Relaxed surfaces of Ti3Se4 (P63/m)

Miller indices refer to the conventional cell with roughly a = 9.9 Å, c = 3.6 Å. A slab's termination, or an adsorbate's site, needn't be the most stable one. Unless it was free, the lattice is the bulk crystal's, which may come from another functional.

A (11-20) slab (24 Se and 18 Ti atoms, net moment 6.8 μB), relaxed in r2SCAN:
42
Lattice="3.6058 0 0 0 17.0999 0 0 0 29.5577" pbc="T T F"
Se 0.901 11.273 7.232
Se 0.901 7.877 8.095
Ti 2.704 9.679 8.283
Se 0.901 3.503 8.494
Ti 2.704 12.573 8.687
Se 0.901 14.309 9.231
Ti 0.901 5.765 9.447
Ti 2.704 3.313 10.306
Se 2.704 0.481 10.457
Se 2.704 10.843 10.522
Se 2.704 5.81 11.156
Ti 0.901 12.586 11.169
Ti 0.901 16.005 11.395
Se 0.901 2.952 12.238
Se 2.704 14.221 12.217
Ti 2.704 1.131 12.935
Ti 2.704 4.435 13.499
Se 0.901 11.533 13.627
Se 0.901 16.705 13.869
Ti 0.901 14.038 14.141
Se 0.901 6.045 14.333
Se 2.704 2.571 15.225
Ti 2.704 11.677 15.417
Se 2.704 9.01 15.689
Se 2.704 14.182 15.931
Ti 0.901 4.18 16.059
Ti 0.901 7.484 16.623
Se 2.704 5.663 17.319
Se 0.901 11.494 17.341
Ti 2.704 9.71 18.163
Se 0.901 2.805 18.402
Ti 2.704 13.129 18.389
Se 0.901 14.872 19.036
Se 0.901 8.134 19.101
Ti 0.901 5.302 19.251
Ti 2.704 2.85 20.111
Se 2.704 11.406 20.327
Ti 0.901 13.142 20.871
Se 2.704 5.112 21.063
Ti 0.901 16.036 21.275
Se 2.704 0.738 21.463
Se 2.704 14.442 22.326

A (11-20) slab (24 Se and 18 Ti atoms, net moment 0.4 μB), relaxed in r2SCAN with the first 20 atoms held:
42
Lattice="3.6058 0 0 0 17.0999 0 0 0 30.1067" pbc="T T F"
Ti 2.704 1.133 11.887
Ti 2.704 4.41 12.303
Se 0.901 11.571 12.395
Se 0.901 16.715 12.851
Ti 0.901 14.053 13.047
Se 0.901 6.01 13.119
Se 2.704 2.605 14.117
Ti 2.704 11.663 14.189
Se 2.704 9 14.385
Se 2.704 14.144 14.841
Ti 0.901 4.205 14.933
Ti 0.901 7.483 15.349
Se 2.704 5.734 16.094
Se 0.901 11.452 16.095
Ti 2.704 9.704 16.84
Se 0.901 3.043 17.348
Ti 2.704 12.982 17.255
Se 0.901 8.186 17.804
Ti 0.901 5.524 18
Se 0.901 14.582 18.072
Se 0.901 3.057 7.343
Ti 2.704 12.921 7.563
Se 0.901 14.568 8.08
Ti 0.901 5.338 8.191
Se 2.704 11.067 9.14
Ti 2.704 3.161 9.166
Se 2.704 0.478 9.388
Se 2.704 5.705 9.875
Ti 0.901 12.704 9.96
Ti 0.901 16.082 10.381
Se 0.901 2.91 11.116
Se 2.704 14.283 11.118
Se 2.704 11.176 19.106
Ti 2.704 3.127 19.197
Se 2.704 0.26 19.306
Se 2.704 5.585 19.742
Ti 0.901 12.855 19.809
Ti 0.901 15.856 20.416
Se 0.901 2.944 21.162
Se 2.704 14.065 21.241
Ti 2.704 1.108 21.603
Se 0.901 16.895 22.767

A (10-10) slab (16 Se and 12 Ti atoms, net moment 3.2 μB), relaxed in r2SCAN with the first 10 atoms held:
28
Lattice="3.6058 0 0 0 9.8997 0 0 0 30.3082" pbc="T T F"
Ti 0.901 6.155 12.63
Ti 2.704 8.825 12.809
Ti 0.901 3.109 13.91
Se 2.704 1.315 14.003
Se 2.704 5.014 14.15
Se 0.901 7.993 14.403
Ti 0.901 5.786 15.905
Se 0.901 3.311 16.582
Se 2.704 6.762 17.412
Ti 2.704 4.288 18.089
Ti 0.901 0.655 7.525
Se 0.901 8.163 7.969
Se 2.704 1.82 8.794
Ti 2.704 9.165 9.496
Se 2.704 6.981 11.033
Se 0.901 0.07 11.276
Se 0.901 3.768 11.433
Ti 2.704 1.978 11.545
Se 2.704 2.132 19.761
Se 0.901 5.116 19.867
Se 0.901 8.865 19.876
Ti 2.704 7.032 20.072
Ti 0.901 1.278 21.372
Ti 2.704 4.025 21.484
Ti 0.901 8.253 22.265
Se 2.704 6.465 22.602
Se 2.704 0.091 22.931
Se 0.901 3.19 23.029

A (21-30) slab (32 Se and 24 Ti atoms, net moment 1.7 μB), relaxed in r2SCAN with the first 22 atoms held:
56
Lattice="3.6058 0 0 0 26.1022 0 0 0 27.3452" pbc="T T F"
Ti 2.704 0.031 11.371
Ti 0.901 11.782 11.7
Ti 0.901 21.809 11.717
Se 0.901 24.46 12.029
Se 2.704 16.595 12.071
Ti 2.704 3.17 12.401
Ti 2.704 19.246 12.384
Ti 0.901 14.922 12.73
Se 2.704 13.064 13.13
Se 0.901 4.586 13.506
Se 2.704 21.558 13.495
Se 2.704 1.053 13.839
Se 0.901 10.183 13.85
Se 0.901 18.678 14.215
Ti 2.704 16.82 14.615
Ti 0.901 2.469 14.945
Ti 0.901 12.496 14.961
Se 2.704 7.282 15.316
Se 0.901 15.147 15.274
Ti 2.704 9.933 15.628
Ti 2.704 19.959 15.645
Ti 0.901 5.609 15.975
Se 2.704 20.224 7.101
Se 0.901 3.253 7.384
Se 0.901 11.211 7.584
Se 0.901 7.702 7.919
Ti 2.704 9.462 8.334
Ti 0.901 20.956 8.543
Ti 0.901 5.304 8.741
Se 2.704 26.077 8.752
Ti 2.704 2.759 9.125
Ti 2.704 12.238 9.257
Ti 0.901 24.461 9.545
Se 2.704 22.518 9.776
Se 0.901 13.824 10.167
Se 2.704 5.025 10.424
Se 0.901 19.485 10.595
Se 2.704 10.195 10.733
Se 0.901 1.965 10.94
Se 2.704 3.675 16.405
Se 0.901 21.547 16.613
Se 2.704 12.256 16.75
Se 0.901 0.615 16.921
Se 2.704 17.917 17.179
Se 0.901 9.223 17.569
Ti 2.704 7.28 17.8
Ti 0.901 19.504 18.088
Ti 0.901 2.881 18.22
Ti 2.704 0.335 18.605
Se 0.901 5.665 18.593
Ti 2.704 10.786 18.803
Ti 0.901 22.279 19.011
Se 2.704 24.04 19.426
Se 2.704 20.53 19.761
Se 2.704 2.386 19.961
Se 0.901 11.518 20.244

A (12-31) slab (40 Se and 30 Ti atoms, net moment 0.7 μB), relaxed in r2SCAN:
70
Lattice="10.5359 0 0 -2.142 12.0283 0 0 0 28.1559" pbc="T T F"
Se 5.838 9.437 7.475
Se -0.591 10.121 7.991
Se 8.157 7.325 9.019
Se 9.133 3.908 9.134
Ti 1.473 10.885 9.122
Se 3.882 11.978 9.144
Se 5.339 3.309 9.224
Ti 4.441 9.582 9.359
Ti 7.435 9.827 9.365
Ti 7.478 2.111 9.51
Ti 7.03 5.112 9.541
Se 9.506 0.368 9.648
Ti -0.195 8.469 9.789
Se 2.228 8.735 10.223
Se 2.603 0.674 10.417
Ti 4.951 1.329 11.157
Se 5.849 9.062 11.262
Ti 5.629 11.599 11.336
Se -1.379 9.791 11.474
Se -0.227 6.414 11.556
Ti 8.733 4.383 11.662
Ti 7.987 7.444 11.676
Ti 0.384 0.319 11.843
Se 6.4 5.501 11.897
Ti 1.072 10.62 11.878
Se 7.36 2.129 11.958
Se 0.272 2.826 12.168
Se 3.384 11.385 12.705
Se 3.942 2.99 12.84
Se 7.045 11.47 13.521
Se 2.114 0.123 13.819
Ti 6.236 3.62 13.79
Ti 9.11 1.951 13.882
Se 0.953 8.838 13.92
Ti -0.504 6.781 14.054
Ti -1.393 9.891 14.101
Se 7.685 7.834 14.236
Ti 1.671 2.692 14.274
Se 8.667 4.521 14.337
Ti 4.544 1.024 14.366
Se 1.593 5.202 14.635
Se 6.838 1.653 15.316
Se 5.254 5.286 15.451
Se -0.027 1.817 15.988
Se 3.42 2.514 16.197
Ti -0.139 4.324 16.312
Ti 7.567 6.051 16.278
Se 2.238 11.17 16.259
Ti 2.047 0.26 16.494
Ti 0.651 9.228 16.48
Se -1.671 10.258 16.6
Se -0.518 6.88 16.682
Ti 3.01 5.073 16.82
Se 2.789 7.609 16.894
Ti 5.829 3.314 16.998
Se 8.177 3.969 17.739
Se 6.411 7.937 17.933
Ti 8.833 8.203 18.367
Se 1.275 4.275 18.507
Ti 3.303 2.533 18.646
Ti 1.609 11.56 18.615
Ti 1.204 6.845 18.791
Ti 4.197 7.089 18.797
Se 5.442 1.334 18.932
Se 1.647 0.736 19.022
Se 4.756 4.693 19.012
Ti 7.165 5.787 19.034
Se 0.481 9.346 19.137
Se 9.23 6.55 20.165
Se 2.8 7.235 20.681
